Relaxed structures from a DFT study of the aqueous cleavage of the Si-O bond of Si(OSi(OH)3)(OH)2-OSi(OH)3 (a cluster model of SiO2) by HF2⁻; 3 further explicit waters

They can include metastable forms and fragments. Learned potentials proposed many of the starting structures.

The reactants' complex (2 F, 15 H, 13 O and 3 Si atoms, charge -1, singlet), relaxed in B3LYP-D4 in a continuum of water:
33
pbc="F F F"
O 0.472 -3.097 0.976
Si -0.472 -1.791 1.305
O -1.728 -1.659 0.273
O -1.042 -1.94 2.823
O 0.532 -0.524 1.14
Si 0.762 1.089 1.287
O 0.384 1.579 2.791
O 2.312 1.483 1.033
O -0.192 1.818 0.177
Si -1.235 1.654 -1.058
O -2.764 1.911 -0.573
O -0.796 2.79 -2.15
O -1.148 0.142 -1.688
F -1.933 0.473 3.407
F -3.509 1.124 1.854
O 2.32 -2.61 -1.055
O 1.309 -0.532 -2.442
O 2.887 1.553 -1.577
H 0.07 -3.978 0.941
H -1.589 -1.101 -0.531
H -1.463 -1.114 3.174
H -0.479 1.237 3.137
H 2.594 1.534 0.076
H -3.043 1.599 0.321
H -1.262 2.831 -2.998
H -0.251 -0.154 -2.018
H -2.783 0.825 2.568
H 1.691 -2.872 -0.345
H 2.444 -3.408 -1.591
H 1.395 -0.736 -3.386
H 1.663 -1.329 -1.959
H 2.324 0.832 -1.953
H 2.532 2.371 -1.957

The products' complex (2 F, 15 H, 13 O and 3 Si atoms, charge -1, singlet), relaxed in B3LYP-D4 in a continuum of water:
33
pbc="F F F"
O 1.784 1.861 0.219
Si 1.088 1.954 -1.254
O 2.081 2.834 -2.21
O -0.343 2.717 -1.165
O 0.89 0.46 -1.87
Si 0.975 -1.142 -2.031
O -0.403 -1.85 -1.565
O 2.303 -1.762 -1.348
O -4.501 0.727 0.15
Si -2.968 0.151 0.083
O -2.789 -1.082 1.132
O -2.68 -0.311 -1.461
O -2.02 1.421 0.497
F 1.096 -1.439 -3.607
F -0.741 -2.6 0.771
O 0.822 -1.331 2.375
O 2.899 -0.477 0.912
O -0.102 1.268 2.288
H 2.3 1.047 0.464
H 1.799 3.042 -3.114
H -1.043 2.284 -0.611
H -0.495 -2.211 -0.608
H 2.63 -1.343 -0.506
H -2.01 -1.702 1.022
H -1.879 -0.866 -1.614
H -1.359 1.318 1.248
H 0.914 -1.826 3.203
H 0.171 0.328 2.409
H 0.229 -1.879 1.782
H 3.763 -0.544 1.345
H 2.223 -0.837 1.55
H 0.584 1.628 1.688
H -5.215 0.16 -0.176

An intermediate (2 F, 15 H, 13 O and 3 Si atoms, charge -1, singlet), relaxed in B3LYP-D4 in a continuum of water:
33
pbc="F F F"
O 0.639 0.19 2.123
Si 0.8 -1.357 1.641
O 2.263 -1.442 0.872
O 0.775 -2.325 2.967
O -0.42 -1.928 0.747
Si -1.08 -1.6 -0.763
O -0.49 -2.429 -2.111
O -2.377 -0.506 -0.858
O 0.004 -0.289 -1.052
Si 1.149 0.257 -2.033
O 1.37 -0.784 -3.289
O 2.553 0.433 -1.171
O 0.804 1.725 -2.664
F -2.233 -2.873 -0.509
F -0.285 3.141 -0.748
O 1.656 2.257 0.842
O -2.195 1.905 0.04
O -1.759 1.419 2.55
H 1.036 0.96 1.609
H 2.556 -2.307 0.546
H 1.419 -2.149 3.67
H -0.93 -3.274 -2.283
H -3.245 -0.903 -0.691
H 0.789 -1.568 -3.168
H 2.653 -0.25 -0.47
H 0.397 2.354 -2.011
H -1.345 2.442 -0.327
H 0.925 2.669 0.315
H 2.199 1.804 0.165
H -2.239 0.977 -0.379
H -2.058 1.744 1.037
H -0.917 0.903 2.493
H -2.416 0.805 2.912

An intermediate (2 F, 15 H, 13 O and 3 Si atoms, charge -1, singlet), relaxed in B3LYP-D4 in a continuum of water:
33
pbc="F F F"
O 2.53 1.485 -0.568
Si 1.19 2.397 -0.691
O 1.692 3.775 -1.431
O 0.56 2.778 0.768
O 0.063 1.687 -1.628
Si -0.766 0.311 -1.972
O -2.355 0.205 -1.462
O 0.044 -1.024 -2.55
O -0.335 -0.377 -0.233
Si 0.448 -1.774 0.241
O 1.782 -2.025 -0.661
O -0.608 -3.004 0.15
O 1.03 -1.562 1.75
F -1.208 0.837 -3.52
F -1.205 1 1.51
O -3.105 -2.181 -0.316
O -0.715 -0.627 3.526
O 3.072 0.307 1.78
H 2.739 1.06 0.308
H 1.017 4.406 -1.72
H 2.901 0.926 2.506
H -2.994 0.523 -2.118
H 0.054 -1.102 -3.515
H 1.605 -1.869 -1.608
H -1.564 -2.773 -0.026
H 0.404 -1.305 2.487
H -0.765 0.23 0.562
H -3.572 -2.7 -0.988
H -2.921 -1.31 -0.744
H -0.281 -0.181 4.27
H -0.972 0.094 2.898
H -0.13 2.168 1.138
H 2.367 -0.377 1.859
